Relaxed crystal structures

PSBr (P21/c), relaxed in r2SCAN+D4:
{"group": "P2_1/c", "cell": {"a": 8.285, "b": 4.463, "c": 11.513, "beta": 130.86}, "sites": [["P", "4e", 0.2004, 0.2983, 0.3551], ["S", "4e", 0.0769, 0.539, 0.6868], ["Br", "4e", 0.3342, 0.0512, 0.5748]]}

Li2P2S6 (C2/m), relaxed in r2SCAN+D4:
{"group": "C2/m", "cell": {"a": 11.195, "b": 6.97, "c": 6.503, "beta": 125.97}, "sites": [["Li", "4h", 0, 0.242, 0.5], ["P", "4i", 0.1529, 0, 0.2277], ["S", "4i", 0.1968, 0, 0.573], ["S", "4i", 0.3202, 0, 0.2018], ["S", "4g", 0, 0.2235, 0]]}

PSBr (Ama2), relaxed in r2SCAN+D4:
{"group": "Ama2", "cell": {"a": 6.156, "b": 11.634, "c": 4.858}, "sites": [["P", "4b", 0.25, 0.0173, 0.5], ["S", "4a", 0, 0, 0.1999], ["Br", "4b", 0.25, 0.2055, 0.6035]]}

PSCl (Ama2), relaxed in r2SCAN+D4:
{"group": "Ama2", "cell": {"a": 6.147, "b": 11.133, "c": 4.822}, "sites": [["P", "4b", 0.25, 0.02, 0.5], ["S", "4a", 0, 0, 0.1982], ["Cl", "4b", 0.25, 0.2024, 0.5834]]}

PSCl (Cm), relaxed in r2SCAN+D4:
{"group": "Cm", "cell": {"a": 9.889, "b": 6.163, "c": 5.822, "beta": 106.78}, "sites": [["P", "2a", 0.0054, 0, 0.0373], ["P", "2a", 0.496, 0, 0.9729], ["S", "4b", 0.8505, 0.2496, -0.0108], ["Cl", "2a", 0.1039, 0, 0.4028], ["Cl", "2a", 0.4944, 0, 0.6171]]}

PSCl (Cmce), relaxed in r2SCAN+D4:
{"group": "Cmce", "cell": {"a": 6.161, "b": 9.857, "c": 11.32}, "sites": [["P", "8f", 0, 0.7787, 0.2656], ["S", "8e", 0.25, 0.6304, 0.25], ["Cl", "8f", 0, 0.8282, 0.4431]]}

P2S2BrCl (Pm), relaxed in r2SCAN+D4:
{"group": "Pm", "cell": {"a": 4.844, "b": 6.149, "c": 6.07, "beta": 110.31}, "sites": [["P", "1a", 0.018, 0, 0.037], ["P", "1b", 0.9809, 0.5, 0.9589], ["S", "2c", 0.7047, 0.2504, 0.0104], ["Br", "1a", 0.3006, 0, 0.4198], ["Cl", "1b", 0.889, 0.5, 0.5998]]}

PSCl (Cc), relaxed in r2SCAN+D4:
{"group": "Cc", "cell": {"a": 9.346, "b": 7.004, "c": 5.811, "beta": 120.19}, "sites": [["P", "4a", 0.065, 0.9136, 0.373], ["S", "4a", 0.9078, 0.9098, 0.9519], ["Cl", "4a", 1.0118, 0.6455, 0.4609]]}

PSCl (Cc), relaxed in rev-vdW-DF2:
{"group": "Cc", "cell": {"a": 9.15, "b": 6.97, "c": 5.813, "beta": 120.3}, "sites": [["P", "4a", 0.067, 0.9104, 0.375], ["S", "4a", 0.9057, 0.9052, 0.9492], ["Cl", "4a", 0.005, 0.6417, 0.4629]]}

PSBr (Pbcm), relaxed in rev-vdW-DF2:
{"group": "Pbcm", "cell": {"a": 8.517, "b": 6.953, "c": 6.162}, "sites": [["P", "4d", 0.255, 0.2728, 0.25], ["S", "4c", 0.081, 0.25, 0], ["Br", "4d", 0.3219, 0.5922, 0.25]]}

PSBr (Pbcm), relaxed in r2SCAN+D4:
{"group": "Pbcm", "cell": {"a": 4.836, "b": 11.702, "c": 6.158}, "sites": [["P", "4d", 0.6379, 0.2648, 0.25], ["S", "4c", 0.3362, 0.25, 0], ["Br", "4d", 0.7536, 0.4509, 0.25]]}

P2SBr2 (P2/c), relaxed in r2SCAN+D4:
{"group": "P2/c", "cell": {"a": 7.39, "b": 4.703, "c": 9.459, "beta": 96.17}, "sites": [["P", "4g", 0.0221, 0.1637, 0.0874], ["S", "2e", 0, 0.859, 0.25], ["Br", "4g", 0.3234, 0.2102, 0.0797]]}

P2S2BrCl (Pmn21), relaxed in r2SCAN+D4:
{"group": "Pmn2_1", "cell": {"a": 6.149, "b": 11.398, "c": 4.848}, "sites": [["P", "2a", 0, 0.241, 0.5041], ["P", "2a", 0, 0.7199, 0], ["S", "4b", 0.2507, 0.2523, 0.2025], ["Br", "2a", 0, 0.0506, 0.6259], ["Cl", "2a", 0, 0.5401, 0.0586]]}

AgPS3 (C2/m), relaxed in r2SCAN+D4:
{"group": "C2/m", "cell": {"a": 11.278, "b": 6.902, "c": 6.848, "beta": 127.39}, "sites": [["Ag", "4h", 0, 0.224, 0.5], ["P", "4i", 0.1548, 0, 0.2184], ["S", "4i", 0.2086, 0, 0.557], ["S", "4i", 0.3206, 0, 0.1907], ["S", "4g", 0, 0.2253, 0]]}
